Relaxed crystal structures

CaCu2O4 (I41/a), relaxed in r2SCAN+U+rVV10:
{"group": "I4_1/a", "origin": 2, "cell": {"a": 5.672, "c": 9.395}, "sites": [["Ca", "4a", 0, 0.25, 0.125], ["Cu", "8d", 0, 0, 0.5], ["O", "16f", 0.141, 0.0269, 0.325]]}

Ba2CuScO4 (P4/mmm), relaxed in r2SCAN+U+rVV10:
{"group": "P4/mmm", "cell": {"a": 4.11, "c": 7.954}, "sites": [["Ba", "2g", 0, 0, 0.2672], ["Cu", "1c", 0.5, 0.5, 0], ["Sc", "1d", 0.5, 0.5, 0.5], ["O", "2e", 0, 0.5, 0.5], ["O", "2h", 0.5, 0.5, 0.2255]]}

PbCuAsO4 (P-1), relaxed in r2SCAN+U+rVV10:
{"group": "P-1", "cell": {"a": 4.824, "b": 5.776, "c": 7.82, "alpha": 79.74, "beta": 73.66, "gamma": 84.48}, "sites": [["Pb", "2i", 0.0739, 0.287, 0.3127], ["Cu", "2i", 0.3602, 0.8106, 0.9976], ["As", "2i", 0.4159, 0.2087, 0.6869], ["O", "2i", 0.2238, 0.38, 0.5594], ["O", "2i", 0.2134, 0.9805, 0.8144], ["O", "2i", 0.2724, 0.9064, 0.4371], ["O", "2i", 0.4843, 0.3767, 0.8282]]}

PbCuAsO4 (P2/c), relaxed in r2SCAN+U+rVV10:
{"group": "P2/c", "cell": {"a": 4.841, "b": 8.141, "c": 5.685, "beta": 95.53}, "sites": [["Pb", "2e", 0, 0.1735, 0.25], ["Cu", "2b", 0.5, 0.5, 0], ["As", "2f", 0.5, 0.8318, 0.25], ["O", "4g", 0.245, 0.0539, 0.6097], ["O", "4g", 0.3694, 0.2889, 0.9579]]}

PbCuAsO4 (P-1), relaxed in HSE06+D3:
{"group": "P-1", "cell": {"a": 4.828, "b": 5.784, "c": 7.85, "alpha": 79.22, "beta": 74.02, "gamma": 84.4}, "sites": [["Pb", "2i", 0.0675, 0.2881, 0.3179], ["Cu", "2i", 0.3642, 0.8032, 0.9953], ["As", "2i", 0.4164, 0.2044, 0.6879], ["O", "2i", 0.2235, 0.3753, 0.561], ["O", "2i", 0.2212, 0.9728, 0.8118], ["O", "2i", 0.2727, 0.9051, 0.4355], ["O", "2i", 0.4819, 0.3717, 0.8272]]}

PbCuAsO4 (P2/c), relaxed in HSE06+D3:
{"group": "P2/c", "cell": {"a": 4.803, "b": 8.122, "c": 5.75, "beta": 95.49}, "sites": [["Pb", "2e", 0, 0.1695, 0.25], ["Cu", "2b", 0.5, 0.5, 0], ["As", "2f", 0.5, 0.8293, 0.25], ["O", "4g", 0.2457, 0.056, 0.611], ["O", "4g", 0.3668, 0.2906, 0.9536]]}
